Relaxed surfaces of VSiP2O9 (P-1)

Miller indices refer to the conventional cell with roughly a = 8.6 Å, b = 9.0 Å, c = 4.8 Å, alpha = 80.3°, beta = 84.4°, gamma = 100.8°. A slab's termination, or an adsorbate's site, needn't be the most stable one. Unless it was free, the lattice is the bulk crystal's, which may come from another functional.

A (010) slab (36 O, 8 P, 4 Si and 4 V atoms), relaxed in r2SCAN+U with the first 20 atoms held:
52
Lattice="-4.0206 8.5905 0 -9.6955 0 0 0 0 23.2657" pbc="T T F"
O -6.516 3.505 8.785
O -1.668 3.505 8.785
Si -9.336 0.086 8.879
Si -4.489 0.086 8.879
O -9.735 1.634 8.908
O -4.888 1.634 8.908
P -9.905 3.191 8.925
P -5.058 3.191 8.925
O -9.421 3.596 10.368
O -4.574 3.596 10.368
O -13.485 8.112 10.398
O -8.638 8.112 10.398
P -13.001 8.517 11.841
P -8.154 8.517 11.841
O -9.151 1.484 11.858
O -4.303 1.484 11.858
Si -9.55 3.032 11.887
Si -4.702 3.032 11.887
O -11.543 8.203 11.982
O -6.695 8.203 11.982
O -6.829 3.915 6.003
O -1.983 3.914 6.003
O -11.095 7.94 6.009
O -6.246 7.939 6.009
V -7.312 4.54 7.346
V -2.464 4.54 7.346
P -11 7.606 7.414
P -6.152 7.606 7.414
O -9.056 3.883 7.905
O -4.209 3.884 7.905
O -11.453 6.212 7.894
O -6.606 6.212 7.894
O -9.524 7.787 8.01
O -4.676 7.787 8.01
O -7.809 0 8.38
O -2.961 -0.001 8.38
O -11.077 3.117 12.387
O -6.229 3.116 12.387
O -8.536 3.92 12.758
O -3.687 3.922 12.756
O -11.453 5.497 12.868
O -6.606 5.496 12.862
O -9.002 7.824 12.861
O -4.154 7.824 12.861
P -7.058 4.104 13.349
P -2.211 4.104 13.351
V -10.747 7.167 13.419
V -5.899 7.165 13.417
O -6.961 3.779 14.756
O -2.116 3.774 14.757
O -11.228 7.792 14.762
O -6.383 7.786 14.761

A (010) slab (36 O, 8 P, 4 Si and 4 V atoms), relaxed in r2SCAN+U with the first 16 atoms held:
52
Lattice="-4.0206 8.5905 0 -9.6955 0 0 0 0 23.2657" pbc="T T F"
O -6.829 3.915 6.003
O -1.983 3.914 6.003
O -11.095 7.94 6.009
O -6.246 7.939 6.009
V -7.312 4.54 7.346
V -2.464 4.54 7.346
P -11 7.606 7.414
P -6.152 7.606 7.414
O -9.056 3.883 7.905
O -4.209 3.884 7.905
O -11.453 6.212 7.894
O -6.606 6.212 7.894
O -9.524 7.787 8.01
O -4.676 7.787 8.01
O -7.809 0 8.38
O -2.961 -0.001 8.38
O -9.789 1.647 8.77
O -4.94 1.647 8.769
O -6.521 3.53 8.811
O -1.673 3.53 8.811
Si -9.342 0.105 8.851
Si -4.494 0.104 8.851
P -9.907 3.185 8.917
P -5.059 3.185 8.917
O -9.388 3.508 10.353
O -4.541 3.506 10.354
O -13.48 8.242 10.415
O -8.633 8.239 10.413
Si -9.511 3.07 11.921
Si -4.668 3.068 11.922
O -11.487 8.265 11.939
O -6.642 8.272 11.94
P -12.962 8.565 11.851
P -8.118 8.562 11.851
O -9.112 1.508 12.033
O -4.282 1.502 12.035
O -11.043 3.191 12.392
O -6.199 3.197 12.392
O -8.501 4.017 12.725
O -3.652 4.006 12.727
O -8.931 7.779 12.84
O -4.083 7.791 12.843
O -11.417 5.565 12.889
O -6.566 5.573 12.885
P -7.033 4.183 13.353
P -2.185 4.174 13.354
V -10.708 7.243 13.402
V -5.86 7.251 13.402
O -11.166 7.924 14.728
O -6.321 7.928 14.729
O -6.97 3.839 14.757
O -2.119 3.828 14.758

A (010) slab with OH added as an adsorbate (1 H, 37 O, 8 P, 4 Si and 4 V atoms, net moment 1 μB), relaxed in r2SCAN+U with the first 16 atoms held:
54
Lattice="-4.0206 8.5905 0 -9.6955 0 0 0 0 23.2657" pbc="T T F"
O -6.829 3.915 6.003
O -1.983 3.914 6.003
O -11.095 7.94 6.009
O -6.246 7.939 6.009
V -7.312 4.54 7.346
V -2.464 4.54 7.346
P -11 7.606 7.414
P -6.152 7.606 7.414
O -9.056 3.883 7.905
O -4.209 3.884 7.905
O -11.453 6.212 7.894
O -6.606 6.212 7.894
O -9.524 7.787 8.01
O -4.676 7.787 8.01
O -7.809 0 8.38
O -2.961 -0.001 8.38
O -9.815 1.628 8.701
O -6.527 3.504 8.792
O -1.662 3.543 8.829
Si -9.342 0.098 8.851
Si -4.494 0.103 8.863
O -4.894 1.667 8.866
P -9.903 3.161 8.903
P -5.059 3.209 8.932
O -9.338 3.403 10.334
O -4.586 3.646 10.359
O -13.482 8.236 10.41
O -8.647 8.215 10.424
O -3.821 1.599 11.727
P -4.062 0.06 11.816
Si -9.408 3.005 11.912
Si -4.486 3.073 11.883
P -12.96 8.486 11.866
O -6.74 8.01 11.997
O -11.49 8.211 11.95
O -9.198 1.419 12.106
O -10.889 3.342 12.431
O -5.945 2.929 12.545
O -8.238 3.838 12.594
O -3.524 4.028 12.728
O -11.475 5.748 12.68
O -4.107 7.687 12.819
O -9.105 8.379 12.875
O -6.299 5.319 12.956
P -2.072 4.357 13.291
P -6.865 3.954 13.387
V -5.834 7.08 13.432
V -10.5 7.175 13.422
O -9.285 6.093 14.116
O -11.638 4.194 14.727
O -11.273 7.719 14.652
O -6.976 3.622 14.793
O -6.321 7.726 14.768
H -9.352 5.799 15.037

A (010) slab with O added as an adsorbate (37 O, 8 P, 4 Si and 4 V atoms), relaxed in r2SCAN+U with the first 16 atoms held:
53
Lattice="-4.0206 8.5905 0 -9.6955 0 0 0 0 23.2657" pbc="T T F"
O -6.829 3.915 6.003
O -1.983 3.914 6.003
O -11.095 7.94 6.009
O -6.246 7.939 6.009
V -7.312 4.54 7.346
V -2.464 4.54 7.346
P -11 7.606 7.414
P -6.152 7.606 7.414
O -9.056 3.883 7.905
O -4.209 3.884 7.905
O -11.453 6.212 7.894
O -6.606 6.212 7.894
O -9.524 7.787 8.01
O -4.676 7.787 8.01
O -7.809 0 8.38
O -2.961 -0.001 8.38
O -4.95 1.643 8.728
Si -4.496 0.106 8.845
O -9.784 1.649 8.775
O -6.516 3.539 8.819
O -1.673 3.529 8.812
Si -9.342 0.104 8.854
P -9.907 3.187 8.917
P -5.058 3.175 8.91
O -9.387 3.52 10.351
O -4.523 3.454 10.351
O -13.483 8.25 10.42
O -8.659 8.262 10.407
Si -9.515 3.094 11.92
Si -4.695 3.055 11.924
P -8.196 8.539 11.87
P -12.999 8.581 11.868
O -9.155 1.526 12.041
O -11.53 8.284 12
O -6.712 8.284 11.974
O -4.393 1.476 12.1
O -11.055 3.226 12.374
O -6.224 3.276 12.352
O -8.523 4.048 12.733
O -3.661 3.99 12.722
O -9.013 7.703 12.803
O -4.151 7.813 12.841
O -11.45 5.585 12.909
O -6.599 5.601 13.044
P -7.06 4.179 13.389
P -2.205 4.16 13.355
V -10.793 7.2 13.484
V -5.921 7.315 13.46
O -7.002 3.705 14.756
O -2.127 3.831 14.76
O -11.658 7.951 14.819
O -6.346 8.059 14.762
O -10.365 7.457 15.19

A (010) slab with O added as an adsorbate (37 O, 8 P, 4 Si and 4 V atoms, net moment 2 μB), relaxed in r2SCAN+U with the first 16 atoms held:
53
Lattice="-4.0206 8.5905 0 -9.6955 0 0 0 0 23.2657" pbc="T T F"
O -6.829 3.915 6.003
O -1.983 3.914 6.003
O -11.095 7.94 6.009
O -6.246 7.939 6.009
V -7.312 4.54 7.346
V -2.464 4.54 7.346
P -11 7.606 7.414
P -6.152 7.606 7.414
O -9.056 3.883 7.905
O -4.209 3.884 7.905
O -11.453 6.212 7.894
O -6.606 6.212 7.894
O -9.524 7.787 8.01
O -4.676 7.787 8.01
O -7.809 0 8.38
O -2.961 -0.001 8.38
O -9.755 1.643 8.83
O -6.527 3.504 8.793
O -1.661 3.517 8.809
Si -9.34 0.08 8.889
Si -4.492 0.099 8.851
O -4.904 1.656 8.851
P -9.892 3.182 8.933
P -5.061 3.198 8.922
O -9.398 3.553 10.369
O -4.595 3.603 10.354
O -13.507 8.167 10.422
O -8.626 8.18 10.405
O -3.676 1.516 11.66
P -4.259 0.086 11.839
O -8.638 1.454 11.779
Si -8.921 3.038 11.843
Si -4.033 3.105 11.79
P -13.105 8.519 11.915
O -2.66 3.906 12.037
O -7.511 3.804 12.131
O -11.784 7.738 12.109
O -7.168 7.787 12.366
O -5.488 0.112 12.696
O -5.177 3.305 12.881
O -10.051 3.481 12.891
O -4.479 8.285 12.872
P -6.595 3.699 13.448
P -11.462 4.011 13.375
O -11.296 5.536 13.533
V -10.63 7.24 13.483
O -6.358 5.18 13.863
O -8.937 6.492 13.864
V -7.253 6.753 13.919
O -7.137 2.778 14.427
O -2.341 3.257 14.472
O -11.144 7.912 14.775
O -6.895 7.579 15.19

A (010) slab with O2H added as an adsorbate (1 H, 38 O, 8 P, 4 Si and 4 V atoms, net moment 1 μB), relaxed in r2SCAN+U with the first 16 atoms held:
55
Lattice="-4.0206 8.5905 0 -9.6955 0 0 0 0 23.2657" pbc="T T F"
O -6.829 3.915 6.003
O -1.983 3.914 6.003
O -11.095 7.94 6.009
O -6.246 7.939 6.009
V -7.312 4.54 7.346
V -2.464 4.54 7.346
P -11 7.606 7.414
P -6.152 7.606 7.414
O -9.056 3.883 7.905
O -4.209 3.884 7.905
O -11.453 6.212 7.894
O -6.606 6.212 7.894
O -9.524 7.787 8.01
O -4.676 7.787 8.01
O -7.809 0 8.38
O -2.961 -0.001 8.38
O -9.807 1.624 8.726
O -6.539 3.479 8.767
O -1.671 3.526 8.812
Si -9.338 0.09 8.863
Si -4.491 0.098 8.865
O -4.883 1.666 8.886
P -9.908 3.159 8.896
P -5.068 3.206 8.927
O -9.36 3.434 10.328
O -4.65 3.665 10.367
O -13.43 8.23 10.428
O -8.625 8.189 10.417
P -4.075 0.051 11.815
O -4.117 1.602 11.806
Si -9.474 3.009 11.894
Si -4.626 3.124 11.907
O -6.643 8.264 11.943
P -12.887 8.504 11.878
O -11.436 8.178 12.002
O -9.086 1.456 12.071
O -10.99 3.254 12.366
O -6.09 3.104 12.598
O -8.41 3.942 12.634
O -3.608 4.036 12.731
O -6.492 5.529 12.657
O -11.483 5.66 12.796
O -4.067 7.757 12.85
O -8.979 8.1 12.883
P -7 4.227 13.29
P -2.135 4.249 13.311
V -5.826 7.19 13.331
V -10.485 7.079 13.541
O -9.349 5.988 14.338
O -2.011 3.943 14.721
O -7.055 4.146 14.748
O -11.207 7.745 14.742
O -6.367 7.708 14.701
H -8.306 5.145 15.569
O -9.074 5.772 15.664
